Relaxed point defects in VBO4 (P3)

Each is one defect in a periodic cell, named by the atoms that it adds and removes. Nearby atoms may have rearranged, and its site needn't be the most stable one. Unless it was free, the lattice is the bulk crystal's, which may come from another functional.

One O vacancy (B12O47V12, net moment 2 μB), relaxed in r2SCAN:
71
Lattice="10.5026 0 -4.5997 -15.754 9.0956 0 15.754 9.0956 0" pbc="T T T"
V -5.251 9.096 -4.312
O 16.916 5.264 -3.865
O 11.855 10.005 -3.865
O 18.492 12.018 -3.865
B 7.93 1.566 -3.781
O 13.02 2.789 -3.824
O 7.833 2.92 -3.814
O 14.573 5.286 -3.838
O 9.315 5.415 -3.799
O 11.672 5.367 -3.762
O 0.032 7.417 -3.799
O 21.024 7.425 -3.762
O -1.388 9.947 -3.814
O 22.583 9.881 -3.824
O 19.643 9.978 -3.838
B -2.609 10.541 -3.781
O 13.045 12.023 -3.838
O 9.309 14.42 -3.814
O 6.407 14.455 -3.799
O 14.566 14.495 -3.762
O 11.659 14.617 -3.824
B 10.433 15.18 -3.781
O 9.178 0.981 -3.731
O 1.168 5.362 -3.693
B 0 6.052 -3.718
B 10.513 6.07 -3.718
O 10.526 7.427 -3.693
O -3.739 9.752 -3.731
O 4.059 14.498 -3.693
B 5.241 15.165 -3.718
O 10.315 16.554 -3.731
O 4.078 5.513 -3.579
B 15.752 5.977 -3.639
O 8.94 9.871 -3.579
B 13.054 10.656 -3.639
B 18.455 10.653 -3.639
O 2.736 11.903 -3.579
O 6.433 5.472 -3.511
O 1.522 9.884 -3.511
O 7.799 11.931 -3.511
V 13.12 4.478 -3.291
B 5.258 6.125 -3.308
O 15.767 7.266 -3.3
V 15.754 9.096 -3.345
V 21.07 9.123 -3.291
O 14.163 9.999 -3.3
O 17.332 10.022 -3.3
B 2.675 10.575 -3.308
B 7.821 10.587 -3.308
V 13.072 13.685 -3.291
V 2.643 4.54 -3.197
V 7.912 4.564 -3.181
V -0.004 9.057 -3.181
V 10.501 9.114 -3.197
V 2.61 13.632 -3.197
V 7.845 13.666 -3.181
O 5.274 7.44 -2.903
O 3.806 9.904 -2.903
O 6.674 9.943 -2.903
V 5.251 9.096 -2.339
O -2.731 4.567 -1.718
O -10.433 9.177 -1.718
O -2.59 13.543 -1.718
O 2.591 4.396 -1.631
O 8.069 4.449 -1.621
O -0.182 8.978 -1.621
O 10.651 9.141 -1.631
O 2.512 13.749 -1.631
O 7.866 13.859 -1.621
O 15.754 9.096 -1.329
O 5.251 9.096 -0.704
